Relaxed structures from a DFT study of interstitial C in AlN (P63mc)

They can include metastable forms, forms that only their symmetry keeps from distorting, and reference structures, such as a clean host or a free molecule. Many lattices were held, and may come from another functional. Learned potentials proposed many of the starting structures, and made any amorphous part.

A supercell with the defect (80 Al, 1 C and 80 N atoms), relaxed in HSE06:
161
Lattice="-12.4285 0 0 6.2142 -5.3817 9.9579 -1.5536 13.4542 0" pbc="T T T"
Al -12.41 1.784 0.012
Al -10.87 4.487 0.006
Al -12.427 7.182 0.012
Al -9.324 7.176 0.003
Al -10.879 9.882 0.004
Al -7.773 9.868 0.004
Al -4.67 9.866 0.002
C -12.755 12.361 1.697
N -7.702 -0.894 1.886
N -4.671 -0.889 1.892
N -1.656 -0.9 1.889
N -6.213 1.792 1.9
N -3.095 1.795 1.898
N 0.031 1.783 1.923
N -9.276 1.866 1.886
N -10.872 4.489 1.908
N -7.745 4.506 1.891
N -4.661 4.47 1.891
N -1.555 4.481 1.894
N -3.131 7.132 1.891
N -9.324 7.172 1.903
N -6.212 7.174 1.895
N 0.003 7.18 1.91
N -1.614 9.756 1.889
N -10.878 9.895 1.918
N -7.775 9.866 1.909
N -4.677 9.859 1.908
Al -7.768 0.897 2.5
Al -4.655 0.903 2.484
Al -1.55 0.886 2.498
Al -9.289 3.642 2.489
Al -6.21 3.582 2.482
Al -3.106 3.585 2.485
Al -0.01 3.604 2.493
Al -10.879 6.282 2.495
Al -7.76 6.287 2.485
Al -4.675 6.254 2.486
Al -1.558 6.275 2.48
Al -3.154 8.901 2.49
Al -9.321 8.954 2.494
Al -6.224 8.96 2.492
Al -0.013 8.973 2.504
Al -1.817 11.495 2.526
Al -7.731 11.662 2.496
Al -4.718 11.655 2.499
Al -10.791 1.152 2.655
Al -10.628 11.604 2.655
N -10.522 -0.685 2.755
N -6.19 -1.79 4.396
N -3.115 -1.793 4.395
N -0.06 -1.834 4.393
N -7.767 0.896 4.406
N -4.656 0.897 4.39
N -1.548 0.9 4.4
N -9.307 3.612 4.388
N -6.211 3.583 4.382
N -3.106 3.587 4.386
N -0.014 3.611 4.392
N -7.762 6.28 4.389
N -4.667 6.27 4.391
N -1.559 6.282 4.382
N 1.55 6.279 4.391
N -9.313 8.951 4.388
N -6.216 8.967 4.394
N -3.119 8.953 4.387
N 0.003 8.971 4.402
N -9.193 -1.866 4.52
N 1.557 1.048 4.521
Al 1.579 -0.882 4.771
Al -7.716 -0.888 5.048
Al -4.652 -0.893 4.993
Al -1.562 -0.895 4.998
Al -9.285 1.837 5.043
Al -6.207 1.795 4.982
Al -3.107 1.795 4.981
Al -0.028 1.835 5.032
Al -7.755 4.487 4.972
Al -4.661 4.474 4.972
Al -1.563 4.495 4.981
Al 1.552 4.485 4.98
Al -9.322 7.166 4.971
Al -6.213 7.175 4.977
Al -3.111 7.168 4.974
Al -0.006 7.172 4.978
Al -1.562 9.849 4.998
Al 1.572 9.821 5.036
Al -7.772 9.868 4.977
Al -4.659 9.867 4.974
N 1.556 -0.9 6.8
N -6.221 -3.583 6.874
N -3.099 -3.582 6.87
N 0 -3.598 6.889
N 3.11 -3.614 6.92
N -7.743 -0.885 6.928
N -4.657 -0.896 6.891
N -1.555 -0.891 6.889
N -6.207 1.796 6.885
N -3.11 1.795 6.884
N -0.02 1.808 6.915
N 3.13 1.802 6.921
N -7.767 4.469 6.864
N -4.661 4.475 6.868
N -1.561 4.486 6.881
N 1.551 4.481 6.879
N -9.334 7.176 6.863
N -6.217 7.174 6.886
N -3.103 7.177 6.868
N -0.006 7.171 6.877
Al 0.022 -1.785 7.435
Al 3.096 -1.788 7.431
Al 1.552 0.88 7.426
Al -7.794 6.261 7.422
Al -4.645 6.267 7.432
Al -6.212 8.99 7.433
Al -6.204 -1.798 7.493
Al -3.1 -1.79 7.472
Al -7.754 0.905 7.499
Al -4.659 0.898 7.477
Al -1.56 0.899 7.482
Al -6.213 3.588 7.47
Al -3.11 3.587 7.474
Al -0.006 3.596 7.483
Al 3.103 3.592 7.481
Al -1.556 6.278 7.467
Al 1.546 6.276 7.462
Al -3.107 8.969 7.469
Al -0.004 8.961 7.483
Al 3.115 8.961 7.484
N -4.651 -4.459 9.324
N 1.547 0.885 9.347
N -7.817 6.247 9.292
N -4.638 6.27 9.322
N -1.556 -4.486 9.37
N 1.553 -4.488 9.379
N 4.676 -4.491 9.385
N -6.206 -1.802 9.39
N -3.103 -1.785 9.368
N 0.004 -1.796 9.351
N 3.107 -1.795 9.352
N -4.663 0.9 9.377
N -1.56 0.9 9.376
N 4.667 0.901 9.391
N -6.214 3.596 9.376
N -3.115 3.59 9.379
N -0.008 3.591 9.38
N 3.089 3.58 9.372
N -1.555 6.276 9.363
N 1.539 6.273 9.359
Al -6.232 7.165 9.735
Al -3.103 -3.578 9.948
Al -1.543 -0.895 9.946
Al 1.555 -0.903 9.943
Al 4.658 -0.902 9.949
Al 0.003 1.789 9.945
Al 3.093 1.78 9.946
Al 4.642 4.473 9.948
Al -3.103 7.174 9.948
Al 3.093 7.162 9.947
Al 0 -3.585 9.954
Al 3.113 -3.587 9.951
Al -0.005 7.174 9.954
